Relaxed structures: R-3m PdCoO2(01-12) on R3m NiS(11-20)

4 cells of PdCoO2(01-12) on 4 of NiS(11-20), with [2-1-10] along [1-10-1]; the film is strained by +1.3% and −2.6% in the plane and +0.6% along its normal. The learned potential PET-MAD placed the film on the substrate, for up to three pairs of terminations. DFT then relaxed up to 6 Å on each side of the interface, with the rest of the substrate held and the rest of the film rigid, and the same atoms of each slab alone.

The strained slab of R-3m PdCoO2(01-12) alone (20 Co, 40 O and 20 Pd atoms), relaxed in r2SCAN+rVV10:
80
Lattice="-1.0392 5.4683 0 -12.4705 0 0 0 0 24" pbc="T T F"
O -12.616 1.022 6.766
O -6.641 2.389 6.766
O -13.136 3.756 6.766
O -7.161 5.123 6.766
Pd -4.289 0.096 7.333
Co -7.415 0.819 7.312
Pd -10.784 1.463 7.333
Co -1.44 2.186 7.312
Pd -4.809 2.83 7.333
Co -7.935 3.553 7.312
Pd -11.304 4.197 7.333
Co -1.96 4.92 7.312
O -2.38 0.581 7.788
O -8.875 1.948 7.788
O -2.899 3.315 7.788
O -9.394 4.682 7.788
O -7.035 0.888 9.117
O -1.059 2.255 9.116
O -7.554 3.622 9.117
O -1.579 4.989 9.116
Co -1.929 0.665 9.627
Pd -5.173 1.347 9.646
Co -8.424 2.032 9.627
Pd -11.668 2.715 9.646
Co -2.449 3.399 9.627
Pd -5.692 4.082 9.646
Co -8.944 4.766 9.627
Pd -12.187 5.449 9.646
O -9.29 0.442 10.172
O -3.314 1.809 10.172
O -9.809 3.176 10.172
O -3.834 4.543 10.172
O -1.449 0.753 11.464
O -7.944 2.12 11.464
O -1.968 3.487 11.464
O -8.463 4.854 11.464
Co -8.807 0.532 12.001
Pd -12.055 1.212 12
Co -2.832 1.899 12.001
Pd -6.08 2.579 12
Co -9.327 3.266 12.001
Pd -12.575 3.947 12
Co -3.351 4.634 12.001
Pd -6.599 5.314 12
O -3.695 0.311 12.542
O -10.19 1.678 12.542
O -4.215 3.045 12.542
O -10.71 4.412 12.542
O -8.324 0.622 13.825
O -2.349 1.989 13.825
O -8.844 3.356 13.825
O -2.868 4.723 13.825
Pd -6.462 1.084 14.344
Pd -0.487 2.451 14.344
Pd -6.982 3.818 14.344
Pd -1.006 5.185 14.344
Co -3.21 0.401 14.375
Co -9.705 1.768 14.375
Co -3.729 3.135 14.375
Co -10.224 4.502 14.375
O -10.569 0.18 14.89
O -4.594 1.547 14.89
O -11.089 2.914 14.89
O -5.114 4.281 14.89
O -2.761 0.485 16.235
O -9.256 1.852 16.235
O -3.281 3.219 16.235
O -9.776 4.586 16.235
Co -10.202 0.245 16.693
Pd -0.844 0.967 16.667
Co -4.226 1.612 16.693
Pd -7.339 2.334 16.667
Co -10.722 2.979 16.693
Pd -1.364 3.701 16.667
Co -4.746 4.346 16.693
Pd -7.859 5.068 16.667
O -4.991 0.044 17.249
O -11.486 1.411 17.249
O -5.511 2.779 17.249
O -12.006 4.146 17.249

The interface (20 Co, 36 Ni, 40 O, 20 Pd and 36 S atoms), relaxed in r2SCAN+rVV10:
152
Lattice="-1.0392 5.4683 0 -12.4705 0 0 0 0 38.4" pbc="T T F"
S -10.705 3.626 6.778
S -7.588 3.626 6.778
S -4.47 3.626 6.778
S -1.353 3.626 6.778
Ni -12.292 2.309 7.431
Ni -9.174 2.309 7.431
Ni -6.057 2.309 7.431
Ni -2.939 2.309 7.431
S -10.778 0.957 8.331
S -7.66 0.957 8.331
S -4.542 0.957 8.331
S -1.425 0.957 8.331
Ni -10.527 4.643 8.747
Ni -7.41 4.643 8.747
Ni -4.292 4.643 8.747
Ni -1.174 4.643 8.747
Ni -12.41 1.426 9.995
Ni -9.292 1.426 9.995
Ni -6.175 1.426 9.995
Ni -3.057 1.426 9.995
S -12.106 3.626 10.03
S -8.988 3.626 10.03
S -5.87 3.626 10.03
S -2.753 3.626 10.03
Ni -10.432 4.761 11.242
Ni -7.315 4.761 11.242
Ni -4.197 4.761 11.242
Ni -1.079 4.761 11.242
S -10.985 0.92 11.591
S -7.867 0.92 11.591
S -4.75 0.92 11.591
S -1.632 0.92 11.591
S -13.063 3.654 13.14
S -9.946 3.654 13.14
S -6.828 3.654 13.14
S -3.71 3.654 13.14
Ni -11.435 2.014 13.487
Ni -8.317 2.014 13.487
Ni -5.199 2.014 13.487
Ni -2.082 2.014 13.487
S -6.811 0.884 14.709
Ni -11.418 4.17 14.739
Ni -8.304 4.155 14.727
Ni -5.198 4.181 14.738
Ni -2.088 4.197 14.726
S -9.97 0.878 14.751
S -3.724 0.911 14.755
S -0.608 0.918 14.752
Ni -8.316 1.97 15.931
Ni -11.461 2.021 15.989
Ni -5.203 2.038 15.992
Ni -2.108 2.072 15.974
S -9.881 3.549 16.323
S -13.043 3.73 16.313
S -6.804 3.658 16.335
S -3.712 3.696 16.347
S -7.975 0.684 17.715
S -1.75 0.977 17.863
S -4.871 1.097 18.041
S -11.132 1.18 18.051
Ni -4.266 4.897 18.345
Ni -0.983 4.954 18.255
Ni -10.002 4.305 18.355
Ni -7.306 4.82 18.352
Ni -6.702 1.897 19.079
Ni -9.222 1.145 19.316
Ni -12.732 1.783 19.279
S -11.958 3.807 19.32
S -2.545 3.952 19.343
Ni -2.975 1.828 19.383
S -8.463 3.19 19.462
S -5.804 3.846 19.576
O -9.709 1.373 21.134
O -3.688 2.539 21.111
O -4.186 5.458 21.125
O -10.187 4.172 21.252
Co -8.837 3.016 21.631
Co -2.857 4.222 21.551
Co -8.349 0.256 21.696
Pd -11.556 0.893 21.661
Co -2.308 1.49 21.684
Pd -5.551 2.197 21.675
Pd -12.011 3.645 21.716
Pd -6.026 5.015 21.701
O -0.923 0.338 22.156
O -7.446 1.842 22.177
O -1.446 3.117 22.158
O -7.948 4.579 22.187
O -8.762 0.142 23.512
O -2.774 1.445 23.496
O -9.288 2.866 23.491
O -3.303 4.181 23.452
Co -1.395 0.295 23.997
Pd -4.651 1.004 24.005
Co -7.9 1.729 24.011
Pd -11.146 2.389 24.029
Co -1.919 3.046 23.993
Pd -5.152 3.741 24.034
Co -8.418 4.454 24.013
Pd -11.667 5.125 24.029
O -6.511 0.571 24.547
O -0.534 1.901 24.546
O -1.052 4.634 24.546
O -7.028 3.306 24.553
O -1.88 0.237 25.833
O -8.376 1.612 25.84
O -2.4 2.973 25.832
O -8.896 4.345 25.84
Co -6.991 0.462 26.374
Pd -10.238 1.149 26.373
Co -1.016 1.829 26.374
Pd -4.263 2.516 26.373
Co -7.511 3.196 26.374
Pd -10.758 3.884 26.373
Co -1.535 4.564 26.374
Pd -4.783 5.251 26.373
O -12.103 0.684 26.915
O -6.128 2.051 26.915
O -12.623 3.418 26.915
O -6.647 4.785 26.915
O -7.474 0.373 28.198
O -1.499 1.74 28.198
O -7.994 3.107 28.198
O -2.018 4.474 28.198
Co -0.118 0.594 28.748
Pd -3.361 1.278 28.717
Co -6.613 1.961 28.748
Pd -9.855 2.645 28.717
Co -0.638 3.328 28.748
Pd -3.88 4.012 28.717
Co -7.133 4.695 28.748
Pd -10.375 5.379 28.717
O -5.229 0.815 29.263
O -11.724 2.182 29.263
O -5.748 3.549 29.263
O -12.244 4.916 29.263
O -0.567 0.51 30.608
O -7.062 1.877 30.608
O -1.086 3.244 30.608
O -7.581 4.611 30.608
Pd -2.484 0.028 31.04
Pd -8.979 1.395 31.04
Pd -3.003 2.762 31.04
Pd -9.498 4.129 31.04
Co -5.596 0.75 31.066
Co -12.091 2.117 31.066
Co -6.116 3.484 31.066
Co -12.611 4.851 31.066
O -10.807 0.95 31.622
O -4.831 2.317 31.622
O -11.326 3.684 31.622
O -5.351 5.051 31.622

The interface (20 Co, 36 Ni, 40 O, 20 Pd and 36 S atoms), relaxed in r2SCAN+rVV10:
152
Lattice="-1.0392 5.4683 0 -12.4705 0 0 0 0 38.4" pbc="T T F"
S -12.414 0.907 6.615
S -9.296 0.907 6.615
S -6.178 0.907 6.615
S -3.061 0.907 6.615
Ni -11.931 4.934 7.376
Ni -8.814 4.934 7.376
Ni -5.696 4.934 7.376
Ni -2.579 4.934 7.376
Ni -10.776 1.765 8
Ni -7.658 1.765 8
Ni -4.541 1.765 8
Ni -1.423 1.765 8
S -10.393 3.82 8.326
S -7.276 3.82 8.326
S -4.158 3.82 8.326
S -1.04 3.82 8.326
S -10.907 0.944 10.014
S -7.789 0.944 10.014
S -4.671 0.944 10.014
S -1.554 0.944 10.014
Ni -10.425 4.749 10.349
Ni -7.308 4.749 10.349
Ni -4.19 4.749 10.349
Ni -1.073 4.749 10.349
Ni -12.474 1.44 11.582
Ni -9.356 1.44 11.582
Ni -6.239 1.44 11.582
Ni -3.121 1.44 11.582
S -12.024 3.628 11.582
S -8.906 3.628 11.582
S -5.789 3.628 11.582
S -2.671 3.628 11.582
Ni -10.396 4.748 12.828
Ni -7.278 4.748 12.828
Ni -4.16 4.748 12.828
Ni -1.043 4.748 12.828
S -10.985 0.92 13.175
S -7.867 0.92 13.175
S -4.75 0.92 13.175
S -1.632 0.92 13.175
S -13.045 3.648 14.719
S -6.817 3.639 14.711
S -3.696 3.643 14.725
S -9.947 3.662 14.74
Ni -8.329 2.022 15.045
Ni -11.44 2.047 15.1
Ni -5.189 2.005 15.088
Ni -2.08 2.015 15.06
S -6.832 0.889 16.273
S -3.711 0.884 16.338
S -0.607 0.911 16.323
Ni -5.168 4.138 16.331
Ni -8.262 4.188 16.3
Ni -2.041 4.179 16.288
S -9.976 0.935 16.357
Ni -11.403 4.219 16.367
Ni -8.339 2.025 17.489
Ni -2.094 2.05 17.543
Ni -5.142 1.974 17.648
Ni -11.443 2.08 17.63
S -6.738 3.511 17.896
S -13.02 3.662 17.945
S -3.616 3.679 17.918
S -9.848 3.752 17.98
Ni -7.785 4.922 19.101
Ni -1.546 5.127 19.284
S -8.012 1.117 19.439
S -4.988 0.562 19.459
S -11.325 0.941 19.494
Ni -4.053 4.944 19.493
S -1.829 1.256 19.613
Ni -10.301 4.913 19.822
O -10.361 3.354 21.157
O -3.883 2.136 21.324
O -9.74 0.468 21.441
O -4.363 4.774 21.365
Co -4.698 0.524 21.747
Co -11.15 1.672 21.658
Pd -2.022 2.466 21.806
Pd -8.489 3.809 21.759
Pd -7.943 1.081 21.94
Co -5.193 3.231 21.86
Co -11.686 4.411 21.875
Pd -2.5 5.159 21.895
O -12.034 0.126 22.335
O -6.084 1.632 22.328
O -12.568 2.815 22.259
O -6.635 4.365 22.301
O -4.245 0.527 23.626
O -10.719 1.839 23.59
O -4.768 3.268 23.652
O -11.246 4.54 23.659
Co -12.111 2.955 24.134
Co -6.155 4.412 24.148
Co -11.579 0.25 24.152
Pd -2.382 0.954 24.183
Co -5.623 1.669 24.158
Pd -8.875 2.325 24.172
Pd -2.881 3.686 24.158
Pd -9.381 5.038 24.175
O -6.493 0.074 24.697
O -0.504 1.386 24.692
O -7.017 2.808 24.697
O -1.02 4.124 24.689
O -11.113 0.357 25.985
O -5.14 1.73 25.986
O -11.635 3.087 25.972
O -5.66 4.465 25.98
Co -6.005 0.138 26.52
Pd -9.252 0.818 26.519
Co -12.5 1.505 26.52
Pd -3.277 2.185 26.519
Co -6.524 2.872 26.52
Pd -9.772 3.552 26.519
Co -13.019 4.239 26.52
Pd -3.796 4.92 26.519
O -7.388 1.284 27.061
O -1.412 2.651 27.061
O -7.907 4.018 27.061
O -1.932 5.385 27.061
O -5.522 0.227 28.344
O -12.017 1.595 28.344
O -6.041 2.962 28.344
O -12.536 4.329 28.344
Co -0.407 0.007 28.894
Pd -3.66 0.69 28.863
Co -6.902 1.374 28.894
Pd -10.155 2.057 28.863
Co -0.927 2.741 28.894
Pd -4.179 3.424 28.863
Co -7.422 4.108 28.894
Pd -10.674 4.791 28.863
O -1.791 1.153 29.409
O -8.286 2.52 29.409
O -2.311 3.887 29.409
O -8.806 5.254 29.409
O -12.429 0.091 30.754
O -6.454 1.458 30.754
O -12.949 2.825 30.754
O -6.973 4.192 30.754
Pd -10.512 0.573 31.186
Co -1.424 1.218 31.212
Pd -4.536 1.94 31.186
Co -7.919 2.585 31.212
Pd -11.031 3.307 31.186
Co -1.943 3.952 31.212
Pd -5.056 4.674 31.186
Co -8.438 5.319 31.212
O -8.684 1.017 31.769
O -2.708 2.385 31.769
O -9.203 3.752 31.769
O -3.228 5.119 31.769
